Relaxed structures: Na4Be4AsP3

In Na4Be4AsP3, every Na atom was replaced by Li or K. Each began in the structure of Na4Be4AsP3, and the atoms and the lattice relaxed within its symmetry.

Na4Be4AsP3 (Imm2), relaxed in HSE06 (our DFT code):
{"group": "Imm2", "cell": {"a": 3.704, "b": 17.657, "c": 6.417}, "sites": [["As", "2a", 0, 0, 0.6665], ["Be", "2a", 0, 0, 0.3258], ["Be", "2b", 0, 0.5, 0.3413], ["Be", "4d", 0, 0.2498, 0.6666], ["Na", "4d", 0, 0.1261, 0.001], ["Na", "4d", 0, 0.3741, 0.9988], ["P", "2b", 0, 0.5, 0.6672], ["P", "4d", 0, 0.2499, 0.3332]]}

Na4Be4AsP3 (Imm2), relaxed in LDA (VASP):
{"group": "Imm2", "cell": {"a": 3.672, "b": 17.084, "c": 6.36}, "sites": [["As", "2a", 0, 0, 0.3336], ["Be", "2a", 0, 0, 0.6741], ["Be", "2b", 0, 0.5, 0.6589], ["Be", "4d", 0, 0.2497, 0.3334], ["Na", "4d", 0, 0.1261, 0.9987], ["Na", "4d", 0, 0.3741, 0.0015], ["P", "2b", 0, 0.5, 0.3328], ["P", "4d", 0, 0.25, 0.6668]]}

Na4Be4AsP3 (Imm2), relaxed in SOGGA11 (VASP):
{"group": "Imm2", "cell": {"a": 3.743, "b": 18.281, "c": 6.483}, "sites": [["As", "2a", 0, 0, 0.6664], ["Be", "2a", 0, 0, 0.3254], ["Be", "2b", 0, 0.5, 0.3418], ["Be", "4d", 0, 0.2497, 0.6666], ["Na", "4d", 0, 0.1262, 0.0012], ["Na", "4d", 0, 0.3741, 0.9985], ["P", "2b", 0, 0.5, 0.6673], ["P", "4d", 0, 0.25, 0.3333]]}

Na4Be4AsP3 (Imm2), relaxed in HSE12 (our DFT code):
{"group": "Imm2", "cell": {"a": 3.702, "b": 17.648, "c": 6.413}, "sites": [["As", "2a", 0, 0, 0.6665], ["Be", "2a", 0, 0, 0.3259], ["Be", "2b", 0, 0.5, 0.3412], ["Be", "4d", 0, 0.2498, 0.6666], ["Na", "4d", 0, 0.1261, 0.001], ["Na", "4d", 0, 0.3741, 0.9988], ["P", "2b", 0, 0.5, 0.6671], ["P", "4d", 0, 0.2499, 0.3333]]}

Li4Be4AsP3 (Imm2), relaxed in PBEsol (our DFT code):
{"group": "Imm2", "cell": {"a": 3.649, "b": 14.534, "c": 6.32}, "sites": [["As", "2a", 0, 0, 0.6666], ["Be", "2a", 0, 0, 0.3264], ["Be", "2b", 0, 0.5, 0.341], ["Be", "4d", 0, 0.2483, 0.6666], ["Li", "4d", 0, 0.1269, 0.0036], ["Li", "4d", 0, 0.3739, 0.9958], ["P", "2b", 0, 0.5, 0.6675], ["P", "4d", 0, 0.25, 0.3332]]}

Li4Be4AsP3 (Imm2), relaxed in r2SCAN (our DFT code):
{"group": "Imm2", "cell": {"a": 3.656, "b": 15.013, "c": 6.332}, "sites": [["As", "2a", 0, 0, 0.6666], ["Be", "2a", 0, 0, 0.3264], ["Be", "2b", 0, 0.5, 0.341], ["Be", "4d", 0, 0.2492, 0.6665], ["Li", "4d", 0, 0.1268, 0.002], ["Li", "4d", 0, 0.3741, 0.9975], ["P", "2b", 0, 0.5, 0.6674], ["P", "4d", 0, 0.2497, 0.3332]]}

Li4Be4AsP3 (Imm2), relaxed in HSE12 (our DFT code):
{"group": "Imm2", "cell": {"a": 3.646, "b": 14.89, "c": 6.317}, "sites": [["As", "2a", 0, 0, 0.6665], ["Be", "2a", 0, 0, 0.3262], ["Be", "2b", 0, 0.5, 0.341], ["Be", "4d", 0, 0.2489, 0.6667], ["Li", "4d", 0, 0.1268, 0.0025], ["Li", "4d", 0, 0.374, 0.997], ["P", "2b", 0, 0.5, 0.6673], ["P", "4d", 0, 0.2498, 0.3333]]}

K4Be4AsP3 (Imm2), relaxed in PBEsol (our DFT code):
{"group": "Imm2", "cell": {"a": 3.755, "b": 20.419, "c": 6.504}, "sites": [["As", "2a", 0, 0, 0.6664], ["Be", "2a", 0, 0, 0.3255], ["Be", "2b", 0, 0.5, 0.3413], ["Be", "4d", 0, 0.2498, 0.6666], ["K", "4d", 0, 0.1257, 0.0013], ["K", "4d", 0, 0.3742, 0.9986], ["P", "2b", 0, 0.5, 0.6671], ["P", "4d", 0, 0.2501, 0.3333]]}

K4Be4AsP3 (Imm2), relaxed in r2SCAN (our DFT code):
{"group": "Imm2", "cell": {"a": 3.774, "b": 20.664, "c": 6.538}, "sites": [["As", "2a", 0, 0, 0.6666], ["Be", "2a", 0, 0, 0.3256], ["Be", "2b", 0, 0.5, 0.3412], ["Be", "4d", 0, 0.2499, 0.6666], ["K", "4d", 0, 0.1257, 0.0012], ["K", "4d", 0, 0.3743, 0.9987], ["P", "2b", 0, 0.5, 0.6669], ["P", "4d", 0, 0.2501, 0.3333]]}

K4Be4AsP3 (Imm2), relaxed in LDA (VASP):
{"group": "Imm2", "cell": {"a": 3.725, "b": 20.04, "c": 6.452}, "sites": [["As", "2a", 0, 0, 0.6664], ["Be", "2a", 0, 0, 0.3256], ["Be", "2b", 0, 0.5, 0.3413], ["Be", "4d", 0, 0.2498, 0.6666], ["K", "4d", 0, 0.1257, 0.0014], ["K", "4d", 0, 0.3742, 0.9985], ["P", "2b", 0, 0.5, 0.6671], ["P", "4d", 0, 0.2502, 0.3333]]}

K4Be4AsP3 (Imm2), relaxed in SOGGA11 (VASP):
{"group": "Imm2", "cell": {"a": 3.811, "b": 21.938, "c": 6.601}, "sites": [["As", "2a", 0, 0, 0.6665], ["Be", "2a", 0, 0, 0.3249], ["Be", "2b", 0, 0.5, 0.342], ["Be", "4d", 0, 0.2499, 0.6666], ["K", "4d", 0, 0.1258, 0.0007], ["K", "4d", 0, 0.3745, 0.9992], ["P", "2b", 0, 0.5, 0.667], ["P", "4d", 0, 0.2501, 0.3333]]}

K4Be4AsP3 (Imm2), relaxed in HSE12 (our DFT code):
{"group": "Imm2", "cell": {"a": 3.763, "b": 20.718, "c": 6.521}, "sites": [["As", "2a", 0, 0, 0.6666], ["Be", "2a", 0, 0, 0.3256], ["Be", "2b", 0, 0.5, 0.3415], ["Be", "4d", 0, 0.2499, 0.6666], ["K", "4d", 0, 0.1258, 0.0012], ["K", "4d", 0, 0.3742, 0.9987], ["P", "2b", 0, 0.5, 0.6669], ["P", "4d", 0, 0.2501, 0.3333]]}
